Relaxed structures: Zn0.5Cd0.5Se/Zn0.25Cd0.3125Mg0.4375S0.75Se0.25 on InP(001)

Each layer is strained to the substrate's lattice, and an alloy is one quasirandom cell.

Bulk Zn0.25Cd0.3125Mg0.4375S0.75Se0.25, strained in its (001) plane (5 Cd, 7 Mg, 12 S, 4 Se and 4 Zn atoms), relaxed in r2SCAN+rVV10:
32
Lattice="8.3226 0 0 0 8.3226 0 0 0 10.8927" pbc="T T T"
Mg 0 4.212 0.569
Zn 4.149 4.193 0.63
Cd 0.015 8.28 0.689
Zn 4.143 8.279 0.702
Se 2.126 4.285 2.02
Se 6.191 4.25 1.983
S 2.19 8.192 2.016
S 6.13 8.262 1.972
Cd 2.075 2.01 3.376
Cd 6.262 2.033 3.401
Zn 2.113 6.327 3.434
Mg 6.199 6.345 3.473
S 0.077 6.287 4.671
S 4.079 6.331 4.762
S 0.018 2.046 4.87
Se 4.155 1.986 4.961
Mg 0.1 4.213 6.043
Mg 4.09 4.272 6.103
Mg 0.018 8.27 6.147
Zn 4.134 8.194 6.201
Se 6.257 4.239 7.43
S 2.137 8.234 7.45
S 6.178 8.22 7.41
S 2.088 4.234 7.477
Cd 2.141 2.059 8.824
Cd 6.176 2.01 8.852
Mg 2.123 6.244 8.874
Mg 6.197 6.3 8.925
S 0.01 6.226 10.098
S 0.01 2.103 10.227
S 4.148 6.261 10.285
S 4.143 2.053 10.409

A superlattice of the two layers (20 Cd, 9 Mg, 17 S, 31 Se and 19 Zn atoms), relaxed in r2SCAN:
96
Lattice="8.3226 0 0 0 8.3226 0 0 0 33.9665" pbc="T T T"
Cd 0.05 4.196 0.714
Zn 0.039 8.308 0.728
Cd 4.117 4.269 0.873
Cd 4.11 8.244 0.917
Se 6.396 0.062 2.219
Se 6.288 4.099 2.334
Se 1.911 8.297 2.346
Se 2.034 4.192 2.461
Zn 2.042 2.048 3.702
Zn 6.302 2.047 3.669
Zn 2.006 6.279 3.771
Cd 6.311 6.283 3.805
Se 4.174 1.968 4.966
Se 0.004 2.084 5.113
Se 4.036 6.353 5.141
Se 0.129 6.239 5.32
Zn 0.035 0.063 6.537
Zn 4.126 0.055 6.508
Cd 4.117 4.103 6.535
Zn 0.035 4.096 6.557
Se 6.241 0.015 7.796
Se 2.083 0.134 7.919
Se 6.355 4.162 7.939
Se 1.959 4.048 8.066
Zn 2.045 2.04 9.462
Cd 6.322 2.035 9.486
Cd 2.026 6.303 9.457
Cd 6.316 6.304 9.472
Se 4.059 2.067 10.832
Se 0.146 1.945 11.024
Se 4.168 6.247 10.98
Se 0.013 6.365 11.174
Cd 4.122 0.05 12.517
Cd 4.112 4.102 12.484
Zn 0.057 0.044 12.595
Cd 0.057 4.105 12.554
Se 6.332 0.155 13.96
Se 6.215 4.008 14.048
Se 2.013 0.017 14.103
Se 2.121 4.144 14.194
Cd 6.202 6.27 15.386
Zn 2.103 2.054 15.517
Zn 6.218 2.054 15.518
Zn 2.107 6.268 15.461
Se 0.002 2.101 16.819
Se 0.088 6.194 16.803
Se 4.153 2.037 16.934
Se 4.067 6.274 16.935
Zn 4.131 4.17 18.246
Mg 0.024 4.168 18.293
Cd 0.005 8.289 18.353
Zn 4.134 8.299 18.363
Se 6.171 4.233 19.627
S 6.118 8.257 19.64
Se 2.149 4.266 19.71
S 2.185 8.209 19.694
Cd 2.072 2.005 21.082
Cd 6.243 2.029 21.074
Zn 2.114 6.332 21.102
Mg 6.2 6.321 21.119
S 0.066 6.283 22.333
S 4.086 6.325 22.426
S 8.321 2.047 22.547
Se 4.155 1.992 22.652
Mg 0.079 4.212 23.708
Mg 4.075 4.277 23.779
Mg 0.015 8.268 23.81
Zn 4.136 8.187 23.868
S 2.071 4.239 25.136
Se 6.243 4.245 25.095
S 2.133 8.233 25.108
S 6.178 8.225 25.074
Cd 6.162 2.016 26.514
Cd 2.144 2.062 26.482
Mg 2.125 6.248 26.532
Mg 6.187 6.308 26.577
S 0.005 6.223 27.732
S 0.006 2.087 27.877
S 4.145 6.26 27.939
S 4.136 2.059 28.084
Mg 8.318 4.201 29.077
Zn 4.144 4.204 29.204
Cd 0.015 8.261 29.234
Zn 4.14 8.269 29.261
Se 6.218 4.257 30.524
S 6.131 8.239 30.521
Se 2.087 4.316 30.553
S 2.186 8.184 30.571
Cd 2.049 2.036 31.876
Cd 6.29 2.027 31.919
Zn 2.105 6.328 32.01
Mg 6.229 6.331 32.032
S 4.094 6.27 33.279
S 0.079 6.386 33.294
S 0.028 1.955 33.412
Se 4.149 2.082 33.414
